Relaxed structures from a DFT study of a free-standing 1.84 nm thick (110) film of CuAl2 (I4/mcm); 17 atomic layers, both faces Al-terminated and cut 1.35 Å above the next Al layer, with 4.9 F atoms/nm² adsorbed in an ordered layer on the top face

They can include metastable forms, forms that only their symmetry keeps from distorting, and reference structures, such as a clean host or a free molecule. Many lattices were held, and may come from another functional.

A film (18 Al, 8 Cu and 1 F atoms), relaxed in PBEsol:
27
Lattice="4.7938 0 0 2.3969 4.2391 0 0 0 32" pbc="T T F"
Al 4.787 0.748 7.477
Al 4.798 3.495 7.476
Al 2.395 2.119 8.705
Cu 3.593 0 9.633
Cu 3.593 4.238 9.631
Al 4.792 2.119 10.345
Al 2.393 0.77 11.74
Al 2.388 3.461 11.737
Al 4.786 2.109 13.063
Cu 3.589 4.226 13.856
Cu 5.986 4.229 13.857
Al 2.388 2.108 14.623
Al 4.795 0.748 15.98
Al 4.801 3.439 15.972
Al 2.416 2.079 17.324
Cu 3.614 4.2 18.101
Cu 6.012 4.195 18.089
Al 4.812 2.077 18.864
Al 2.443 0.716 20.213
Al 2.415 3.417 20.207
Al 4.836 2.06 21.538
Cu 3.637 4.178 22.329
Cu 6.034 4.181 22.363
Al 2.438 2.06 23.051
Al 4.883 0.752 24.451
Al 4.795 3.367 24.452
F 6.04 4.177 25.587

A film (18 Al, 8 Cu and 1 F atoms), relaxed in PBEsol:
27
Lattice="4.7938 0 0 2.3969 4.2391 0 0 0 32" pbc="T T F"
Al 4.796 0.755 7.519
Al 4.799 3.493 7.517
Al 2.4 2.122 8.75
Cu 1.202 0.002 9.666
Cu 3.598 0.002 9.67
Al 4.796 2.122 10.379
Al 2.397 0.779 11.774
Al 2.398 3.468 11.775
Al 4.79 2.124 13.1
Cu 1.195 0.005 13.897
Cu 3.592 0.004 13.896
Al 2.393 2.124 14.66
Al 4.785 0.783 16.018
Al 4.786 3.472 16.02
Al 2.385 2.13 17.366
Cu 1.187 0.01 18.14
Cu 3.584 0.011 18.141
Al 4.782 2.131 18.916
Al 2.383 0.777 20.257
Al 2.384 3.491 20.259
Al 4.778 2.137 21.605
Cu 1.183 0.017 22.4
Cu 3.58 0.016 22.399
Al 2.381 2.137 22.959
Al 4.778 0.487 24.626
Al 4.777 3.795 24.625
F 4.776 2.141 25.404

A film (18 Al, 8 Cu and 1 F atoms), relaxed in PBEsol:
27
Lattice="4.7938 0 0 2.3969 4.2391 0 0 0 32" pbc="T T F"
Al 4.721 0.784 7.536
Al 4.712 3.532 7.536
Al 2.319 2.158 8.766
Cu 1.121 0.038 9.692
Cu 3.518 0.038 9.692
Al 4.716 2.158 10.405
Al 2.317 0.813 11.798
Al 2.322 3.503 11.798
Al 4.716 2.158 13.122
Cu 1.121 0.038 13.914
Cu 3.518 0.038 13.917
Al 2.319 2.158 14.68
Al 4.72 0.813 16.034
Al 4.712 3.503 16.034
Al 2.319 2.158 17.381
Cu 1.121 0.038 18.147
Cu 3.518 0.038 18.158
Al 4.716 2.158 18.922
Al 2.305 0.807 20.268
Al 2.333 3.509 20.268
Al 4.716 2.158 21.595
Cu 1.121 0.038 22.419
Cu 3.518 0.038 22.387
Al 2.319 2.158 23.107
Al 4.673 0.851 24.509
Al 4.76 3.465 24.509
F 1.121 0.038 25.643

A film (18 Al, 8 Cu and 1 F atoms), relaxed in r2SCAN:
27
Lattice="4.7938 0 0 2.3969 4.2391 0 0 0 32" pbc="T T F"
Al 4.72 0.79 7.569
Al 4.713 3.526 7.569
Al 2.319 2.158 8.807
Cu 1.121 0.038 9.715
Cu 3.518 0.038 9.714
Al 4.716 2.158 10.412
Al 2.318 0.813 11.818
Al 2.321 3.503 11.818
Al 4.716 2.158 13.14
Cu 1.121 0.038 13.927
Cu 3.518 0.038 13.927
Al 2.319 2.158 14.682
Al 4.72 0.812 16.038
Al 4.713 3.504 16.038
Al 2.319 2.158 17.384
Cu 1.121 0.038 18.146
Cu 3.518 0.038 18.153
Al 4.716 2.158 18.9
Al 2.307 0.804 20.257
Al 2.332 3.512 20.257
Al 4.716 2.158 21.577
Cu 1.121 0.038 22.403
Cu 3.518 0.038 22.38
Al 2.319 2.158 23.041
Al 4.676 0.859 24.486
Al 4.757 3.457 24.486
F 1.121 0.038 25.59
